Relaxed structures: Fm-3m NaF(100) on Fm-3m Li2Te(110)

6 cells of NaF(100) on 2 of Li2Te(110), with [001] along [1-10]; the film is strained by +0.9% and −4.9% in the plane and +1.0% along its normal. The learned potential PET-MAD placed the film on the substrate, for up to three pairs of terminations. DFT then relaxed up to 6 Å on each side of the interface, with the rest of the substrate held and the rest of the film rigid, and the same atoms of each slab alone.

The interface (48 F, 32 Li, 48 Na and 16 Te atoms), relaxed in r2SCAN+rVV10:
144
Lattice="4.5849 0 0 0 12.968 0 0 0 50.4" pbc="T T F"
Te 2.301 3.242 7.682
Te 2.301 9.726 7.682
Li 0.009 1.809 7.855
Li 0.006 4.674 7.857
Li 0.009 8.293 7.855
Li 0.006 11.158 7.857
Te 0.003 0 9.943
Te 0.003 6.484 9.943
Li 2.294 1.647 9.96
Li 2.293 4.837 9.956
Li 2.294 8.131 9.96
Li 2.293 11.321 9.956
Li 0 1.621 12.25
Te 2.292 3.242 12.25
Li 0 4.863 12.25
Li 0 8.105 12.25
Te 2.292 9.726 12.25
Li 0 11.347 12.25
Te 0 0 14.543
Li 2.292 1.621 14.543
Li 2.292 4.863 14.543
Te 0 6.484 14.543
Li 2.292 8.105 14.543
Li 2.292 11.347 14.543
Li 0 1.621 16.835
Te 2.292 3.242 16.835
Li 0 4.863 16.835
Li 0 8.105 16.835
Te 2.292 9.726 16.835
Li 0 11.347 16.835
Te 0 0 19.128
Li 2.292 1.621 19.128
Li 2.292 4.863 19.128
Te 0 6.484 19.128
Li 2.292 8.105 19.128
Li 2.292 11.347 19.128
Li 0 1.654 21.313
Te 2.293 3.242 21.273
Li 0.001 4.83 21.313
Li 0 8.071 21.606
Li 0 11.382 21.606
Te 2.293 9.726 21.856
Li 2.295 1.892 23.601
Li 2.293 4.594 23.601
Te 0.001 0.325 23.67
Te 0.001 6.16 23.669
Li 2.293 7.647 24.164
Li 2.293 11.805 24.155
F 2.293 3.243 25.028
Na 0 3.244 25.516
F 2.292 7.573 26.243
F 2.293 11.885 26.252
Na 2.292 1.171 26.513
Na 2.291 5.318 26.513
Na 4.584 7.451 26.494
Na 0 12.006 26.495
Na 2.291 9.729 26.608
F 4.584 9.728 26.649
F 0 1.385 26.795
F 4.584 5.105 26.795
F 2.291 1.1 28.852
Na 4.583 1.136 28.939
F 2.291 5.389 28.85
Na 4.583 5.352 28.939
Na 2.291 7.549 28.871
F 4.583 7.544 28.851
F 2.291 9.728 28.881
Na 4.583 9.729 28.876
Na 2.291 11.908 28.87
F 4.584 11.913 28.851
Na 2.291 3.244 29.083
F 4.583 3.244 29.179
Na 2.29 1.08 31.235
Na 2.29 5.408 31.235
F 2.29 7.568 31.19
Na 4.583 7.57 31.208
Na 2.29 9.728 31.212
F 4.583 9.728 31.212
F 2.29 11.887 31.19
Na 4.583 11.886 31.208
F 4.582 1.066 31.264
F 2.29 3.244 31.31
Na 4.583 3.244 31.326
F 4.583 5.422 31.263
F 2.29 1.083 33.546
Na 4.583 1.083 33.546
Na 2.29 3.244 33.546
F 4.583 3.244 33.546
F 2.29 5.405 33.546
Na 4.583 5.405 33.546
Na 2.29 7.567 33.546
F 4.583 7.567 33.546
F 2.29 9.728 33.546
Na 4.583 9.728 33.546
Na 2.29 11.889 33.546
F 4.583 11.889 33.546
Na 2.29 1.083 35.841
F 4.583 1.083 35.841
F 2.29 3.244 35.841
Na 4.583 3.244 35.841
Na 2.29 5.405 35.841
F 4.583 5.405 35.841
F 2.29 7.567 35.841
Na 4.583 7.567 35.841
Na 2.29 9.728 35.841
F 4.583 9.728 35.841
F 2.29 11.889 35.841
Na 4.583 11.889 35.841
F 2.29 1.083 38.136
Na 4.583 1.083 38.136
Na 2.29 3.244 38.136
F 4.583 3.244 38.136
F 2.29 5.405 38.136
Na 4.583 5.405 38.136
Na 2.29 7.567 38.136
F 4.583 7.567 38.136
F 2.29 9.728 38.136
Na 4.583 9.728 38.136
Na 2.29 11.889 38.136
F 4.583 11.889 38.136
F 0.004 1.087 40.44
Na 2.297 1.085 40.448
Na 0.005 3.247 40.448
F 2.296 3.248 40.44
F 0.004 5.41 40.44
Na 2.297 5.408 40.448
Na 0.005 7.569 40.448
F 2.296 7.571 40.44
F 0.004 9.732 40.44
Na 2.297 9.731 40.448
Na 0.005 11.892 40.448
F 2.296 11.894 40.44
Na 4.582 1.081 42.738
Na 2.29 3.242 42.738
Na 4.582 5.404 42.738
Na 2.29 7.565 42.738
Na 4.582 9.726 42.738
Na 2.29 11.887 42.738
F 2.29 1.082 42.778
F 4.583 3.243 42.778
F 2.29 5.405 42.778
F 4.583 7.566 42.778
F 2.29 9.727 42.778
F 4.583 11.889 42.778

The strained slab of Fm-3m NaF(100) alone (48 F and 48 Na atoms), relaxed in r2SCAN+rVV10:
96
Lattice="4.5849 0 0 0 12.968 0 0 0 30.24" pbc="T T F"
F 4.576 1.081 7.046
F 2.284 3.243 7.046
F 4.576 5.404 7.046
F 2.284 7.566 7.044
F 4.576 9.727 7.047
F 2.283 11.888 7.046
Na 2.284 1.082 7.061
Na 4.576 3.242 7.064
Na 2.284 5.404 7.061
Na 4.577 7.565 7.062
Na 2.284 9.727 7.061
Na 4.576 11.888 7.064
F 2.284 1.082 9.364
Na 4.577 1.082 9.361
Na 2.283 3.243 9.361
F 4.576 3.244 9.366
F 2.284 5.405 9.365
Na 4.577 5.405 9.362
Na 2.285 7.566 9.359
F 4.577 7.566 9.364
F 2.283 9.727 9.365
Na 4.575 9.728 9.362
Na 2.284 11.888 9.36
F 4.576 11.889 9.366
Na 2.284 1.082 11.672
F 4.577 1.083 11.673
F 2.283 3.244 11.673
Na 4.575 3.245 11.674
Na 2.283 5.405 11.673
F 4.576 5.406 11.673
F 2.284 7.566 11.672
Na 4.576 7.566 11.673
Na 2.282 9.728 11.672
F 4.575 9.728 11.673
F 2.283 11.889 11.673
Na 4.575 11.889 11.675
F 2.284 1.083 13.981
Na 4.577 1.083 13.981
Na 2.284 3.244 13.981
F 4.577 3.244 13.981
F 2.284 5.406 13.981
Na 4.577 5.406 13.981
Na 2.284 7.567 13.981
F 4.577 7.567 13.981
F 2.284 9.729 13.981
Na 4.577 9.729 13.981
Na 2.284 11.89 13.981
F 4.577 11.89 13.981
Na 2.284 1.083 16.276
F 4.577 1.083 16.276
F 2.284 3.244 16.276
Na 4.577 3.244 16.276
Na 2.284 5.406 16.276
F 4.577 5.406 16.276
F 2.284 7.567 16.276
Na 4.577 7.567 16.276
Na 2.284 9.729 16.276
F 4.577 9.729 16.276
F 2.284 11.89 16.276
Na 4.577 11.89 16.276
F 2.284 1.083 18.571
Na 4.577 1.083 18.571
Na 2.284 3.244 18.571
F 4.577 3.244 18.571
F 2.284 5.406 18.571
Na 4.577 5.406 18.571
Na 2.284 7.567 18.571
F 4.577 7.567 18.571
F 2.284 9.729 18.571
Na 4.577 9.729 18.571
Na 2.284 11.89 18.571
F 4.577 11.89 18.571
Na 2.291 1.086 20.882
F 4.582 1.087 20.875
F 2.29 3.249 20.875
Na 4.583 3.247 20.882
Na 2.291 5.408 20.882
F 4.582 5.41 20.875
F 2.29 7.571 20.875
Na 4.583 7.57 20.882
Na 2.291 9.731 20.882
F 4.582 9.733 20.875
F 2.29 11.894 20.875
Na 4.583 11.892 20.882
F 2.284 1.082 23.212
Na 4.576 1.081 23.172
Na 2.284 3.242 23.172
F 4.577 3.244 23.212
F 2.284 5.405 23.212
Na 4.576 5.404 23.172
Na 2.284 7.565 23.172
F 4.577 7.566 23.212
F 2.284 9.728 23.212
Na 4.576 9.726 23.172
Na 2.284 11.888 23.172
F 4.577 11.889 23.212
